Relaxed structures from a DFT study of the reaction O-H* + Hf(NMe2)4 → O-Hf(NMe2)3* + HNMe2 (first ligand exchange) on hydroxylated monoclinic HfO2(001), with 7.6 bridging OH per nm²

They can include metastable forms and reference structures, such as a clean host or a free molecule. Learned potentials proposed many of the starting structures, and made any amorphous part.

A slab (C8H40Hf33N4O72), relaxed in r2SCAN+rVV10 with the first 36 atoms held:
157
Lattice="10.179 0 0 0 10.3684 0 0 0 32.5" pbc="T T F"
H 3.292 1.962 6
H 8.381 1.962 6.001
H 3.289 7.146 6
H 8.379 7.145 6
O 3.831 1.323 6.473
O 8.92 1.323 6.473
O 3.829 6.508 6.472
O 8.919 6.507 6.472
H 0.565 0.193 6.641
H 5.654 0.192 6.641
H 0.564 5.377 6.64
H 5.653 5.374 6.643
O 4.339 3.886 6.775
O 9.429 3.885 6.775
O 4.34 9.069 6.774
O 9.429 9.069 6.774
O 1.188 0.791 7.1
O 6.277 0.791 7.099
O 1.187 5.975 7.099
O 6.276 5.973 7.1
Hf 2.993 4.966 7.691
Hf 8.083 4.966 7.691
Hf 2.994 10.15 7.691
Hf 8.083 10.15 7.691
Hf 5.069 2.405 7.925
Hf 10.159 2.406 7.925
Hf 5.069 7.59 7.924
Hf 10.158 7.59 7.924
O 1.733 3.438 8.218
O 6.823 3.437 8.218
O 1.733 8.621 8.218
O 6.823 8.621 8.218
O 3.591 1.225 9.029
O 8.681 1.225 9.029
O 3.591 6.409 9.028
O 8.681 6.409 9.028
O 4.036 3.883 9.304
O 9.121 3.888 9.31
O 4.043 9.073 9.304
O 9.118 9.075 9.326
O 5.911 1.638 9.833
O 0.81 6.841 9.844
O 5.906 6.826 9.827
O 0.799 1.66 9.853
Hf 2.466 2.767 10.197
Hf 7.556 2.769 10.204
Hf 2.466 7.962 10.196
Hf 7.543 7.963 10.209
Hf 4.702 5.395 10.642
Hf 4.715 0.21 10.657
Hf 9.783 0.222 10.67
Hf 9.786 5.404 10.651
O 6.385 4.243 10.945
O 1.306 4.272 10.924
O 1.309 9.477 10.91
O 6.405 9.454 10.968
O 3.144 1.323 11.585
O 8.205 1.335 11.642
O 3.13 6.505 11.587
O 8.219 6.523 11.588
O 3.632 9.015 11.847
O 3.622 3.834 11.864
O 8.714 3.834 11.872
O 8.71 9.042 11.918
O 0.332 6.051 12.546
O 5.465 6.082 12.494
O 0.339 0.875 12.57
O 5.465 0.903 12.554
Hf 2.039 4.935 12.801
Hf 7.154 4.95 12.813
Hf 2.056 10.124 12.796
Hf 7.166 10.147 12.877
Hf 4.296 7.558 13.232
Hf 4.284 2.399 13.258
Hf 9.358 2.404 13.297
Hf 9.368 7.59 13.275
O 0.917 8.601 13.516
O 0.874 3.457 13.587
O 5.978 8.671 13.589
O 5.934 3.536 13.664
O 2.724 1.272 14.132
O 2.721 6.44 14.141
O 7.808 6.451 14.146
O 7.78 1.293 14.296
O 3.166 3.933 14.421
O 8.255 3.948 14.424
O 3.192 9.103 14.381
O 8.284 9.155 14.563
O 5.026 6.861 15.185
O 4.992 1.783 15.274
O 10.042 1.833 15.319
O 10.101 6.962 15.257
Hf 1.693 2.739 15.52
Hf 6.745 2.771 15.54
Hf 1.712 7.908 15.461
Hf 6.665 8.059 15.553
Hf 3.802 0.153 15.731
Hf 8.805 5.472 15.749
Hf 3.762 5.371 15.762
Hf 8.901 0.275 15.958
O 0.551 9.602 16.038
O 5.453 9.465 16.24
O 0.48 4.423 16.261
O 5.581 4.393 16.405
H 1.144 10.232 16.508
O 2.387 1.231 16.647
H 1.095 5.041 16.706
O 2.432 6.454 16.69
O 7.499 6.576 16.718
H 6.199 5.043 16.797
O 7.385 1.317 16.943
O 8.047 3.876 16.942
O 2.919 3.808 16.982
O 2.88 9 16.966
H 8.786 3.282 17.117
O 7.919 9.133 17.225
H 3.446 8.305 17.313
H 3.497 3.151 17.378
H 8.402 8.353 17.529
H 5.211 9.947 17.903
H 0.951 2.219 18.219
N 9.677 0.65 18.265
H 5.024 1.97 18.254
H 1.441 10.166 18.439
H 9.466 2.761 18.532
H 0.122 9.005 18.574
H 3.5 1.146 18.691
C 0.003 1.959 18.701
C 0.428 10.022 18.821
Hf 7.585 0.369 18.887
C 4.559 1.254 18.94
N 5.273 10.336 18.861
H 7.461 3.493 19.005
H 7.087 7.524 19.005
H 5.111 8.38 19.618
H 3.595 9.31 19.66
H 0.185 1.958 19.786
H 8.616 7.155 19.803
C 4.681 9.364 19.792
H 4.661 1.656 19.948
C 7.668 7.71 19.908
H 0.474 10.105 19.913
C 7.256 3.257 20.049
N 7.898 9.121 20.132
N 7.274 1.826 20.298
H 6.269 3.683 20.293
H 7.994 3.786 20.671
H 7.134 7.251 20.756
H 4.903 9.656 20.819
H 9.572 8.685 21.348
C 8.651 9.287 21.363
H 8.943 10.328 21.52
C 6.842 1.573 21.66
H 6.732 0.506 21.853
H 5.871 2.053 21.86
H 8.071 8.964 22.242
H 7.55 1.983 22.396

A slab (C8H40Hf33N4O72), relaxed in r2SCAN+rVV10 with the first 36 atoms held:
157
Lattice="10.179 0 0 0 10.3684 0 0 0 32.5" pbc="T T F"
H 3.292 1.962 6
H 8.381 1.962 6.001
H 3.289 7.146 6
H 8.379 7.145 6
O 3.831 1.323 6.473
O 8.92 1.323 6.473
O 3.829 6.508 6.472
O 8.919 6.507 6.472
H 0.565 0.193 6.641
H 5.654 0.192 6.641
H 0.564 5.377 6.64
H 5.653 5.374 6.643
O 4.339 3.886 6.775
O 9.429 3.885 6.775
O 4.34 9.069 6.774
O 9.429 9.069 6.774
O 1.188 0.791 7.1
O 6.277 0.791 7.099
O 1.187 5.975 7.099
O 6.276 5.973 7.1
Hf 2.993 4.966 7.691
Hf 8.083 4.966 7.691
Hf 2.994 10.15 7.691
Hf 8.083 10.15 7.691
Hf 5.069 2.405 7.925
Hf 10.159 2.406 7.925
Hf 5.069 7.59 7.924
Hf 10.158 7.59 7.924
O 1.733 3.438 8.218
O 6.823 3.437 8.218
O 1.733 8.621 8.218
O 6.823 8.621 8.218
O 3.591 1.225 9.029
O 8.681 1.225 9.029
O 3.591 6.409 9.028
O 8.681 6.409 9.028
O 4.029 3.89 9.325
O 9.132 3.889 9.304
O 4.032 9.072 9.311
O 9.126 9.068 9.304
O 0.813 1.65 9.832
O 5.899 1.655 9.843
O 0.817 6.83 9.838
O 5.892 6.842 9.849
Hf 2.454 2.78 10.21
Hf 7.555 2.777 10.196
Hf 2.467 7.954 10.205
Hf 7.555 7.952 10.195
Hf 9.792 0.211 10.643
Hf 4.695 0.221 10.652
Hf 4.696 5.405 10.667
Hf 9.805 5.394 10.657
O 6.399 4.289 10.911
O 1.305 9.441 10.933
O 6.392 9.455 10.924
O 1.32 4.277 10.961
O 3.128 1.34 11.592
O 8.221 1.324 11.588
O 3.118 6.518 11.637
O 8.232 6.509 11.59
O 8.721 3.832 11.847
O 3.621 3.859 11.919
O 3.626 9.019 11.879
O 8.711 9.019 11.861
O 0.37 0.887 12.504
O 5.422 0.872 12.545
O 0.367 6.072 12.557
O 5.436 6.062 12.557
Hf 7.149 4.942 12.799
Hf 2.065 10.131 12.812
Hf 7.126 10.115 12.799
Hf 2.078 4.966 12.873
Hf 9.381 2.376 13.23
Hf 4.276 2.405 13.278
Hf 4.282 7.581 13.293
Hf 9.368 7.58 13.256
O 5.996 3.432 13.522
O 0.9 3.47 13.572
O 5.965 8.647 13.591
O 0.868 8.688 13.62
O 7.799 1.258 14.139
O 7.804 6.453 14.148
O 2.718 1.256 14.156
O 2.699 6.482 14.28
O 8.282 3.923 14.384
O 3.183 9.121 14.449
O 8.255 9.112 14.418
O 3.19 3.97 14.57
O 10.101 1.696 15.188
O 5.005 1.783 15.251
O 4.981 6.985 15.296
O 10.078 6.977 15.255
Hf 6.793 2.737 15.456
Hf 1.58 2.864 15.53
Hf 1.657 7.947 15.516
Hf 6.789 7.921 15.538
Hf 8.897 5.35 15.744
Hf 8.823 0.201 15.751
Hf 3.741 0.265 15.75
Hf 3.807 5.478 15.963
O 5.626 4.401 16.066
O 0.382 4.295 16.217
O 5.597 9.628 16.239
O 0.472 9.629 16.296
H 6.208 4.985 16.592
H 1.103 10.317 16.593
O 7.509 1.299 16.701
O 2.436 1.391 16.727
O 7.544 6.46 16.697
H 6.205 10.246 16.694
O 2.232 6.468 16.892
O 2.902 9.065 16.92
O 7.963 3.828 16.966
O 8.017 9.023 16.991
O 2.813 3.898 17.245
H 8.477 3.092 17.311
H 8.569 8.347 17.394
H 3.299 3.095 17.483
H 2.586 9.166 17.821
H 0.178 4.164 17.909
H 4.301 7.94 17.994
H 0.689 8.037 18.022
N 4.455 5.838 18.186
H 5.934 7.35 18.337
H 6.438 5.124 18.443
H 1.2 2.177 18.611
H 5.191 3.883 18.598
C 4.867 7.202 18.552
C 5.425 4.929 18.807
Hf 2.323 5.443 18.801
N 0.374 4.1 18.927
H 9.652 2.181 19.039
C 0.647 8.108 19.104
C 0.443 2.662 19.229
H 9.232 5.709 19.299
H 9.759 8.125 19.386
H 1.045 9.097 19.396
H 8.53 4.106 19.571
H 4.738 7.386 19.63
C 9.438 4.707 19.676
N 1.341 7.014 19.738
H 3.028 2.622 19.77
H 5.44 5.06 19.893
H 0.69 2.518 20.281
N 3.046 4.589 20.551
C 3.35 3.175 20.655
H 9.704 4.776 20.73
H 4.432 3.003 20.769
C 1.026 7.056 21.16
H 10.119 7.148 21.312
H 2.86 2.712 21.526
H 3.566 6.366 21.561
C 3.632 5.284 21.68
H 1.358 6.158 21.672
H 1.488 7.927 21.651
H 4.695 5.029 21.806
H 3.134 5.018 22.626

A slab (C8H40Hf33N4O72), relaxed in r2SCAN+rVV10 with the first 36 atoms held:
157
Lattice="10.179 0 0 0 10.3684 0 0 0 32.5" pbc="T T F"
H 3.292 1.962 6
H 8.381 1.962 6.001
H 3.289 7.146 6
H 8.379 7.145 6
O 3.831 1.323 6.473
O 8.92 1.323 6.473
O 3.829 6.508 6.472
O 8.919 6.507 6.472
H 0.565 0.193 6.641
H 5.654 0.192 6.641
H 0.564 5.377 6.64
H 5.653 5.374 6.643
O 4.339 3.886 6.775
O 9.429 3.885 6.775
O 4.34 9.069 6.774
O 9.429 9.069 6.774
O 1.188 0.791 7.1
O 6.277 0.791 7.099
O 1.187 5.975 7.099
O 6.276 5.973 7.1
Hf 2.993 4.966 7.691
Hf 8.083 4.966 7.691
Hf 2.994 10.15 7.691
Hf 8.083 10.15 7.691
Hf 5.069 2.405 7.925
Hf 10.159 2.406 7.925
Hf 5.069 7.59 7.924
Hf 10.158 7.59 7.924
O 1.733 3.438 8.218
O 6.823 3.437 8.218
O 1.733 8.621 8.218
O 6.823 8.621 8.218
O 3.591 1.225 9.029
O 8.681 1.225 9.029
O 3.591 6.409 9.028
O 8.681 6.409 9.028
O 4.028 3.889 9.324
O 9.131 3.888 9.305
O 4.033 9.071 9.311
O 9.127 9.07 9.304
O 0.815 1.648 9.83
O 5.899 1.653 9.842
O 0.82 6.825 9.835
O 5.893 6.84 9.847
Hf 2.455 2.778 10.211
Hf 7.555 2.775 10.196
Hf 2.465 7.956 10.205
Hf 7.556 7.952 10.195
Hf 9.791 0.216 10.645
Hf 4.695 0.219 10.652
Hf 4.695 5.405 10.663
Hf 9.804 5.394 10.657
O 6.399 4.288 10.911
O 1.305 9.448 10.933
O 6.392 9.453 10.924
O 1.309 4.259 10.972
O 3.126 1.337 11.6
O 8.221 1.324 11.587
O 3.12 6.516 11.626
O 8.229 6.508 11.592
O 8.721 3.834 11.852
O 3.618 3.853 11.917
O 3.624 9.02 11.876
O 8.712 9.02 11.858
O 0.374 0.907 12.511
O 5.424 0.87 12.541
O 0.37 6.078 12.543
O 5.437 6.065 12.553
Hf 7.141 4.937 12.798
Hf 2.062 10.134 12.814
Hf 7.135 10.124 12.794
Hf 2.079 4.966 12.872
Hf 9.394 2.397 13.248
Hf 4.273 2.395 13.281
Hf 4.284 7.58 13.289
Hf 9.366 7.575 13.251
O 5.993 3.421 13.516
O 0.877 3.522 13.64
O 0.865 8.678 13.593
O 5.962 8.663 13.596
O 7.816 1.267 14.136
O 2.694 1.271 14.181
O 7.787 6.456 14.152
O 2.708 6.478 14.252
O 8.274 3.936 14.39
O 3.175 9.135 14.436
O 8.258 9.121 14.415
O 3.198 3.96 14.557
O 10.103 1.735 15.219
O 4.998 1.753 15.245
O 10.075 6.946 15.24
O 4.98 6.994 15.289
Hf 6.783 2.724 15.453
Hf 1.66 7.95 15.5
Hf 6.771 7.95 15.53
Hf 1.651 2.809 15.553
Hf 8.832 0.213 15.749
Hf 8.835 5.385 15.746
Hf 3.738 0.227 15.786
O 5.622 4.397 16.041
Hf 3.792 5.466 15.958
O 0.486 9.63 16.222
O 0.379 4.297 16.321
O 5.596 9.635 16.268
H 6.181 4.953 16.613
H 1.11 10.253 16.644
O 7.493 1.288 16.691
O 2.452 1.378 16.743
O 7.527 6.481 16.696
H 6.216 10.265 16.695
O 2.231 6.481 16.828
O 7.936 3.831 16.944
O 2.889 9.023 16.925
O 8.016 9.037 16.98
O 2.816 3.938 17.2
H 0.556 4.47 17.323
H 8.465 3.148 17.364
H 8.541 8.367 17.424
H 3.345 3.197 17.52
H 4.641 7.881 17.758
H 2.726 8.736 17.847
H 0.168 7.797 18.035
N 4.48 5.81 18.192
H 6.116 7.146 18.406
H 10.059 2.585 18.464
H 5.038 3.79 18.548
H 6.391 4.915 18.471
C 5.024 7.157 18.474
H 0.574 9.364 18.749
C 5.357 4.801 18.809
H 1.599 2.611 18.86
Hf 2.366 5.78 18.89
N 0.661 4.507 18.962
H 8.719 4.66 19.041
C 0.504 8.287 18.956
C 0.64 3.06 19.113
H 9.576 6.15 19.411
N 1.764 7.73 19.399
C 9.611 5.067 19.529
H 4.771 7.527 19.476
H 9.885 8.163 19.709
H 5.36 4.866 19.896
H 0.383 2.766 20.139
H 2.162 9.487 20.497
H 9.525 4.849 20.603
C 2.155 8.395 20.632
N 2.977 5.329 20.841
H 3.154 8.096 20.944
H 4.768 6.449 21.06
H 1.237 4.204 21.272
H 1.466 8.174 21.462
C 4.092 5.816 21.63
C 2.128 4.583 21.759
H 4.688 4.988 22.047
H 2.666 3.725 22.192
H 3.735 6.405 22.49
H 1.808 5.212 22.605

A slab (C8H40Hf33N4O72), relaxed in r2SCAN+rVV10 with the first 36 atoms held:
157
Lattice="10.179 0 0 0 10.3684 0 0 0 32.5" pbc="T T F"
H 3.292 1.962 6
H 8.381 1.962 6.001
H 3.289 7.146 6
H 8.379 7.145 6
O 3.831 1.323 6.473
O 8.92 1.324 6.473
O 3.829 6.508 6.472
O 8.919 6.507 6.472
H 0.565 0.193 6.641
H 5.654 0.192 6.641
H 0.564 5.377 6.64
H 5.653 5.374 6.643
O 4.339 3.886 6.775
O 9.429 3.885 6.775
O 4.34 9.07 6.774
O 9.429 9.07 6.774
O 1.188 0.791 7.1
O 6.277 0.791 7.099
O 1.187 5.975 7.099
O 6.276 5.973 7.1
Hf 2.993 4.966 7.691
Hf 8.083 4.966 7.691
Hf 2.994 10.15 7.691
Hf 8.083 10.15 7.691
Hf 5.069 2.406 7.925
Hf 10.158 2.406 7.924
Hf 5.069 7.59 7.924
Hf 10.158 7.59 7.924
O 1.733 3.438 8.218
O 6.823 3.437 8.218
O 1.733 8.621 8.218
O 6.823 8.621 8.218
O 3.591 1.225 9.029
O 8.681 1.225 9.029
O 3.592 6.409 9.028
O 8.681 6.409 9.028
O 4.034 3.886 9.303
O 9.125 3.886 9.302
O 4.04 9.075 9.309
O 9.128 9.075 9.315
O 5.895 1.66 9.848
O 0.809 6.839 9.841
O 5.895 6.844 9.848
O 0.805 1.656 9.851
Hf 2.469 2.765 10.198
Hf 7.561 2.764 10.197
Hf 2.459 7.967 10.2
Hf 7.548 7.967 10.205
Hf 4.693 5.396 10.646
Hf 9.787 5.397 10.642
Hf 4.713 0.212 10.661
Hf 9.799 0.212 10.67
O 1.303 4.262 10.924
O 6.392 4.262 10.92
O 1.322 9.478 10.93
O 6.425 9.493 10.921
O 3.133 1.321 11.613
O 8.213 1.323 11.628
O 3.124 6.515 11.587
O 8.217 6.51 11.583
O 3.616 3.82 11.858
O 8.71 3.819 11.852
O 3.638 9.027 11.864
O 8.724 9.029 11.883
O 0.343 6.05 12.526
O 5.419 6.032 12.532
O 0.346 0.871 12.583
O 5.441 0.865 12.578
Hf 2.047 4.932 12.795
Hf 7.139 4.943 12.78
Hf 2.084 10.141 12.845
Hf 7.165 10.136 12.848
Hf 4.292 7.591 13.234
Hf 9.4 7.59 13.245
Hf 4.254 2.377 13.278
Hf 9.348 2.388 13.281
O 6.069 8.542 13.456
O 0.944 8.6 13.514
O 0.838 3.488 13.61
O 5.936 3.489 13.612
O 2.728 6.451 14.139
O 7.822 6.45 14.13
O 2.688 1.292 14.206
O 7.769 1.283 14.25
O 3.154 3.949 14.398
O 8.241 3.952 14.384
O 3.223 9.156 14.447
O 8.329 9.143 14.495
O 5.012 6.934 15.223
O 10.113 6.934 15.223
O 4.926 1.836 15.309
O 9.994 1.835 15.34
Hf 6.783 7.895 15.416
Hf 1.66 2.753 15.527
Hf 6.715 2.777 15.485
Hf 1.727 7.914 15.451
Hf 3.753 5.387 15.743
Hf 8.862 5.395 15.723
Hf 8.892 0.232 15.932
O 5.629 9.6 15.875
Hf 3.762 0.241 15.967
O 0.54 9.59 16.056
H 6.182 10.327 16.236
O 0.476 4.414 16.332
O 5.603 4.444 16.323
H 1.118 10.237 16.534
O 2.225 1.259 16.726
H 1.114 5.042 16.737
H 6.236 5.098 16.696
O 2.407 6.443 16.684
O 7.531 6.458 16.677
O 7.239 1.213 16.788
O 2.913 3.84 16.919
O 8.047 3.778 16.902
O 2.885 8.949 16.954
H 8.78 3.178 17.083
O 7.77 9.01 17.05
H 3.453 3.238 17.436
H 3.247 8.288 17.547
H 8.201 8.29 17.527
H 5.069 2.666 18.016
N 9.324 0.422 18.249
N 4.811 0.56 18.231
H 0.778 1.781 18.404
H 5.78 7.744 18.413
H 9.357 2.544 18.503
H 9.781 8.716 18.537
C 4.532 1.944 18.64
H 3.449 2.125 18.604
H 0.996 9.787 18.579
Hf 7.09 0.229 18.708
C 9.932 1.659 18.767
C 10.117 9.705 18.852
H 7.433 3.241 19.049
H 4.242 9.063 19.108
H 6.998 6.775 19.232
C 4.09 10.131 19.246
H 3.014 10.335 19.208
C 6.302 7.615 19.366
H 4.835 2.133 19.675
N 6.979 8.832 19.76
H 9.957 1.642 19.865
H 10.061 9.743 19.947
C 7.293 2.971 20.097
H 5.554 7.314 20.117
H 4.437 0.01 20.259
N 7.076 1.544 20.269
H 6.426 3.541 20.464
H 8.17 3.322 20.659
H 8.474 7.795 20.84
C 7.733 8.598 20.977
H 8.273 9.493 21.29
C 6.699 1.274 21.644
H 6.418 0.232 21.782
H 7.078 8.296 21.809
H 5.836 1.892 21.934
H 7.512 1.512 22.347

A slab (C6H33Hf33N3O72), relaxed in r2SCAN+rVV10 with the first 36 atoms held:
147
Lattice="10.179 0 0 0 10.3684 0 0 0 32.5" pbc="T T F"
H 3.292 1.962 6
H 8.381 1.962 6.001
H 3.289 7.146 6
H 8.379 7.145 6
O 3.831 1.323 6.473
O 8.92 1.323 6.473
O 3.829 6.508 6.472
O 8.919 6.507 6.472
H 0.565 0.193 6.641
H 5.654 0.192 6.641
H 0.564 5.377 6.64
H 5.653 5.374 6.643
O 4.339 3.886 6.775
O 9.429 3.885 6.775
O 4.34 9.069 6.774
O 9.429 9.069 6.774
O 1.188 0.791 7.1
O 6.277 0.791 7.099
O 1.187 5.975 7.099
O 6.276 5.973 7.1
Hf 2.993 4.966 7.691
Hf 8.083 4.966 7.691
Hf 2.994 10.15 7.691
Hf 8.083 10.15 7.691
Hf 5.069 2.405 7.925
Hf 10.159 2.406 7.925
Hf 5.069 7.59 7.924
Hf 10.158 7.59 7.924
O 1.733 3.438 8.218
O 6.823 3.437 8.218
O 1.733 8.621 8.218
O 6.823 8.621 8.218
O 3.591 1.225 9.029
O 8.681 1.225 9.029
O 3.591 6.409 9.028
O 8.681 6.409 9.028
O 4.036 3.888 9.315
O 9.122 3.887 9.318
O 4.033 9.071 9.308
O 9.124 9.069 9.308
O 0.818 1.639 9.829
O 5.901 1.651 9.834
O 0.815 6.822 9.831
O 5.902 6.832 9.843
Hf 2.464 2.77 10.2
Hf 7.545 2.78 10.209
Hf 2.463 7.951 10.196
Hf 7.557 7.954 10.202
Hf 4.699 0.218 10.648
Hf 9.787 0.218 10.65
Hf 4.715 5.395 10.666
Hf 9.787 5.403 10.658
O 1.297 4.259 10.945
O 1.288 9.43 10.947
O 6.391 9.447 10.933
O 6.401 4.27 10.96
O 3.13 1.325 11.589
O 8.218 1.331 11.594
O 3.134 6.513 11.601
O 8.22 6.507 11.607
O 3.623 3.837 11.88
O 8.715 3.85 11.898
O 3.615 9.029 11.865
O 8.713 9.01 11.871
O 0.357 0.904 12.519
O 5.454 0.897 12.521
O 0.369 6.09 12.532
O 5.446 6.072 12.562
Hf 2.051 4.944 12.81
Hf 2.04 10.128 12.813
Hf 7.148 10.128 12.805
Hf 7.175 4.964 12.874
Hf 4.298 2.387 13.262
Hf 9.365 2.404 13.271
Hf 4.281 7.597 13.251
Hf 9.355 7.56 13.287
O 0.875 3.489 13.604
O 5.98 3.486 13.602
O 5.94 8.694 13.6
O 0.844 8.686 13.656
O 2.728 1.257 14.146
O 7.795 1.282 14.16
O 2.695 6.464 14.178
O 7.8 6.493 14.193
O 3.181 3.933 14.448
O 3.159 9.12 14.426
O 8.256 9.133 14.414
O 8.303 3.97 14.514
O 10.118 1.682 15.204
O 5.003 1.758 15.254
O 10.094 6.917 15.313
O 4.948 6.986 15.257
Hf 1.628 2.757 15.509
Hf 6.783 2.771 15.516
Hf 1.668 7.932 15.516
Hf 6.763 7.921 15.519
Hf 3.791 5.4 15.72
Hf 3.747 0.22 15.768
Hf 8.825 0.202 15.765
Hf 8.92 5.385 16.06
O 5.58 4.441 16.233
O 0.481 9.573 16.323
O 5.548 9.582 16.325
O 0.517 4.218 16.381
H 6.213 5.116 16.605
O 2.45 1.343 16.715
O 7.488 1.275 16.703
O 7.327 6.424 16.706
O 2.359 6.37 16.756
H 1.097 10.174 16.785
H 6.181 10.195 16.752
O 7.986 9.01 16.936
O 7.909 3.782 17.044
O 2.893 8.994 16.966
O 3.038 3.899 17.067
H 3.518 3.155 17.448
H 3.442 8.416 17.502
H 8.512 8.405 17.462
H 8.286 3.075 17.573
H 9.887 2.35 18.041
H 0.117 7.875 17.979
Hf 1.456 4.933 18.186
N 9.662 5.863 18.326
H 4.221 6.662 18.475
C 9.785 7.268 18.729
H 0.777 1.167 18.786
H 8.79 7.692 18.935
C 0.266 2.127 18.956
H 7.74 5.582 19.18
N 1.217 3.181 19.251
H 8.795 4.164 19.291
C 8.773 5.248 19.334
C 3.807 6.71 19.488
N 2.602 5.925 19.6
H 0.169 7.377 19.665
H 3.64 7.772 19.736
H 2.711 1.802 19.822
H 9.72 1.975 19.771
C 2.188 2.689 20.213
H 4.595 6.349 20.167
H 9.087 5.542 20.344
H 2.933 3.452 20.439
C 2.133 5.929 20.975
H 1.239 5.308 21.085
H 1.71 2.389 21.157
H 1.882 6.945 21.318
H 2.892 5.536 21.67

A slab (C6H33Hf33N3O72), relaxed in r2SCAN+rVV10 with the first 36 atoms held:
147
Lattice="10.179 0 0 0 10.3684 0 0 0 32.5" pbc="T T F"
H 3.292 1.962 6
H 8.381 1.962 6.001
H 3.289 7.146 6
H 8.379 7.145 6
O 3.831 1.323 6.473
O 8.92 1.323 6.473
O 3.829 6.508 6.472
O 8.919 6.507 6.472
H 0.565 0.193 6.641
H 5.654 0.192 6.641
H 0.564 5.377 6.64
H 5.653 5.374 6.643
O 4.339 3.886 6.775
O 9.429 3.885 6.775
O 4.34 9.069 6.774
O 9.429 9.069 6.774
O 1.188 0.791 7.1
O 6.277 0.791 7.099
O 1.187 5.975 7.099
O 6.276 5.973 7.1
Hf 2.993 4.966 7.691
Hf 8.083 4.966 7.691
Hf 2.994 10.15 7.691
Hf 8.083 10.15 7.691
Hf 5.069 2.405 7.925
Hf 10.159 2.406 7.925
Hf 5.069 7.59 7.924
Hf 10.158 7.59 7.924
O 1.733 3.438 8.218
O 6.823 3.437 8.218
O 1.733 8.621 8.218
O 6.823 8.621 8.218
O 3.591 1.225 9.029
O 8.681 1.225 9.029
O 3.591 6.409 9.028
O 8.681 6.409 9.028
O 4.035 3.885 9.308
O 9.122 3.887 9.308
O 4.032 9.072 9.318
O 9.126 9.073 9.315
O 0.813 1.648 9.844
O 5.904 1.639 9.832
O 0.812 6.835 9.835
O 5.907 6.824 9.829
Hf 2.467 2.771 10.203
Hf 7.552 2.767 10.196
Hf 2.455 7.965 10.209
Hf 7.553 7.955 10.2
Hf 4.697 5.403 10.65
Hf 9.787 5.403 10.647
Hf 4.696 0.219 10.658
Hf 9.804 0.211 10.666
O 6.377 4.246 10.947
O 1.302 4.264 10.932
O 6.387 9.445 10.944
O 1.312 9.455 10.96
O 3.13 1.324 11.608
O 8.223 1.329 11.601
O 3.128 6.516 11.594
O 8.218 6.51 11.589
O 3.623 3.826 11.872
O 8.704 3.845 11.864
O 3.626 9.035 11.897
O 8.712 9.021 11.88
O 5.458 0.907 12.533
O 0.363 6.082 12.521
O 5.446 6.089 12.519
O 0.355 0.887 12.564
Hf 2.058 4.945 12.805
Hf 7.13 4.945 12.812
Hf 7.14 10.128 12.809
Hf 2.085 10.149 12.874
Hf 9.37 2.413 13.249
Hf 4.265 2.377 13.287
Hf 4.275 7.589 13.271
Hf 9.387 7.573 13.262
O 0.852 3.508 13.599
O 0.889 8.672 13.603
O 5.965 8.675 13.604
O 5.935 3.501 13.655
O 7.817 6.442 14.146
O 2.71 1.308 14.194
O 7.784 1.282 14.177
O 2.705 6.467 14.16
O 3.166 3.95 14.414
O 8.247 3.938 14.425
O 8.271 9.119 14.447
O 3.214 9.155 14.513
O 5.029 6.865 15.203
O 5.006 1.732 15.314
O 10.039 1.801 15.256
O 10.093 6.942 15.255
Hf 1.673 2.738 15.519
Hf 6.758 2.749 15.515
Hf 6.717 7.942 15.511
Hf 1.694 7.954 15.515
Hf 8.882 0.216 15.718
Hf 3.737 5.386 15.766
Hf 8.837 5.405 15.767
Hf 3.829 0.201 16.059
O 0.492 9.627 16.23
O 0.458 4.399 16.324
O 5.571 4.389 16.324
O 5.607 9.402 16.383
H 1.123 10.301 16.606
O 2.237 1.241 16.707
O 2.401 6.461 16.702
O 7.54 6.529 16.715
O 7.451 1.187 16.755
H 1.091 5.011 16.752
H 6.187 4.989 16.785
O 2.894 3.828 16.935
O 7.982 3.812 16.963
O 2.816 8.966 17.045
O 8.13 9.085 17.067
H 8.609 8.34 17.446
H 3.409 3.226 17.475
H 8.528 3.238 17.507
H 3.204 8.255 17.559
H 5.177 2.688 17.982
H 4.776 7.548 18.12
Hf 6.549 10.125 18.183
N 4.569 0.669 18.325
H 9.287 1.529 18.482
C 4.671 2.074 18.73
H 5.92 6.369 18.756
H 3.668 2.482 18.93
C 5.397 7.309 18.989
H 2.659 0.359 19.194
C 3.697 0.037 19.336
N 6.339 8.376 19.261
H 3.731 9.322 19.285
C 8.859 1.586 19.488
N 7.674 0.772 19.6
H 5.228 2.189 19.669
H 8.663 2.648 19.715
H 7.873 7.015 19.769
H 4.729 7.114 19.842
H 9.645 1.258 20.185
C 7.351 7.893 20.184
H 4.018 0.327 20.345
H 8.091 8.667 20.387
C 7.208 0.761 20.975
H 6.323 0.126 21.083
H 6.912 7.58 21.143
H 6.941 1.772 21.323
H 7.974 0.377 21.666
